Relaxed surfaces of MgZn2Te3 (Imm2)

Miller indices refer to the conventional cell with roughly a = 4.4 Å, b = 13.2 Å, c = 6.2 Å. A slab's termination, or an adsorbate's site, needn't be the most stable one. Unless it was free, the lattice is the bulk crystal's, which may come from another functional.

A (010) slab (2 Mg, 6 Te and 4 Zn atoms), relaxed in r2SCAN:
12
Lattice="4.3932 0 0 0 6.2477 0 0 0 25.5008" pbc="T T F"
Te 0 1.595 6.978
Zn 2.197 2.727 7.772
Mg 0 0.093 9.315
Te 2.197 4.653 9.508
Te 0 1.667 11.669
Zn 2.197 3.186 11.74
Zn 0 0.062 13.76
Te 2.197 4.791 13.832
Te 0 1.529 15.993
Mg 2.197 3.217 16.186
Zn 0 5.851 17.729
Te 2.197 4.719 18.523

A (100) slab (5 Mg, 15 Te and 10 Zn atoms), relaxed in r2SCAN:
30
Lattice="6.2477 0 0 0 13.2325 0 0 0 23.1064" pbc="T T F"
Te 1.422 6.616 6.91
Te 1.633 2.327 7.018
Te 1.633 10.905 7.018
Mg 0.333 0 7.631
Zn 0.32 4.433 7.725
Zn 0.32 8.8 7.725
Mg 2.959 6.616 9.229
Te 4.423 0 9.319
Zn 2.957 2.232 9.291
Zn 2.957 11 9.291
Te 4.591 4.344 9.396
Te 4.591 8.889 9.396
Mg 6.081 0 11.553
Te 1.501 2.273 11.553
Zn 6.136 4.401 11.553
Te 1.365 6.616 11.553
Zn 6.136 8.831 11.553
Te 1.501 10.959 11.553
Te 4.591 4.344 13.711
Te 4.591 8.889 13.711
Te 4.423 0 13.788
Zn 2.957 2.232 13.816
Zn 2.957 11 13.816
Mg 2.959 6.616 13.878
Zn 0.32 4.433 15.381
Zn 0.32 8.8 15.381
Mg 0.333 0 15.475
Te 1.633 2.327 16.088
Te 1.633 10.905 16.088
Te 1.422 6.616 16.197

A (132) slab (5 Mg, 15 Te and 10 Zn atoms), relaxed in r2SCAN with the first 6 atoms held:
30
Lattice="7.6392 0 0 0.0283 10.7812 0 0 0 23.3088" pbc="T T F"
Zn 3.801 0 11.647
Te 6.443 6.364 11.57
Te 3.745 2.663 11.662
Mg 6.384 3.595 11.66
Zn 1.325 7.187 11.676
Te 1.351 9.851 11.739
Te 1.315 9.996 6.966
Te 6.164 6.352 7.085
Te 3.752 2.774 7.181
Mg 0.979 7.396 7.714
Zn 3.47 0.279 7.817
Zn 5.99 3.888 7.822
Mg 0.1 10.754 9.343
Te 0.082 2.754 9.379
Zn 2.617 3.594 9.414
Zn 5.138 7.179 9.366
Te 5.081 9.856 9.48
Te 2.648 6.253 9.562
Te 2.526 6.224 13.828
Te 5.191 9.94 13.775
Te 0.082 2.618 13.921
Zn 2.584 3.555 13.937
Mg 5.165 7.164 13.944
Zn 0.092 10.718 13.96
Zn 6.065 3.827 15.513
Zn 0.913 7.369 15.498
Mg 3.432 0.285 15.557
Te 3.753 2.913 16.209
Te 1.103 9.843 16.224
Te 6.369 6.267 16.289

A (130) slab (10 Mg, 30 Te and 20 Zn atoms), relaxed in r2SCAN:
60
Lattice="6.2477 0 0 0 18.6762 0 0 0 29.9252" pbc="T T F"
Te 1.76 1.582 8.613
Te 4.45 4.603 8.598
Te 4.587 10.664 8.631
Zn 6.245 12.459 8.557
Te 1.63 14.281 8.606
Zn 0.008 18.562 8.555
Te 1.751 7.983 8.709
Te 4.488 16.889 8.768
Mg 6.195 6.293 9.678
Mg 6.128 3.032 10.165
Zn 3.093 6.231 10.176
Zn 0.093 9.383 10.217
Mg 3.13 12.502 10.216
Zn 6.237 15.556 10.319
Zn 3.065 18.596 10.27
Te 4.523 1.504 11.846
Te 1.534 4.709 11.838
Te 4.747 7.72 11.796
Te 1.436 10.985 11.838
Te 1.562 17.065 11.848
Te 4.735 14.048 11.924
Mg 6.203 -0.001 13.441
Zn 3.092 3.088 13.394
Zn 6.225 6.186 13.411
Mg 3.087 9.388 13.367
Zn 3.11 15.549 13.384
Zn 6.235 12.496 13.454
Te 4.685 4.597 14.891
Te 1.421 7.804 14.923
Te 1.613 13.976 14.928
Te 1.561 1.641 15.034
Te 4.737 10.938 14.997
Te 4.545 17.11 15.002
Zn 3.102 0.052 16.514
Zn 6.216 3.15 16.531
Mg 3.079 6.239 16.485
Zn 6.234 9.365 16.541
Zn 3.111 12.418 16.472
Mg 6.211 15.526 16.558
Te 1.611 10.866 18.002
Te 4.658 1.529 18.087
Te 1.399 4.734 18.079
Te 4.686 7.849 18.078
Te 4.56 13.929 18.087
Te 1.623 17.194 18.129
Zn 3.114 9.358 19.606
Zn 6.217 0.007 19.749
Zn 6.189 6.318 19.655
Mg 0.006 12.412 19.71
Zn 3.217 15.531 19.709
Mg 3.004 3.206 19.76
Mg 3.071 18.621 20.247
Te 1.365 8.025 21.157
Te 4.875 16.931 21.217
Te 1.326 1.635 21.327
Te 4.884 4.656 21.312
Te 4.754 10.633 21.32
Te 1.463 14.25 21.294
Zn 3.132 6.352 21.37
Zn 3.122 12.455 21.368
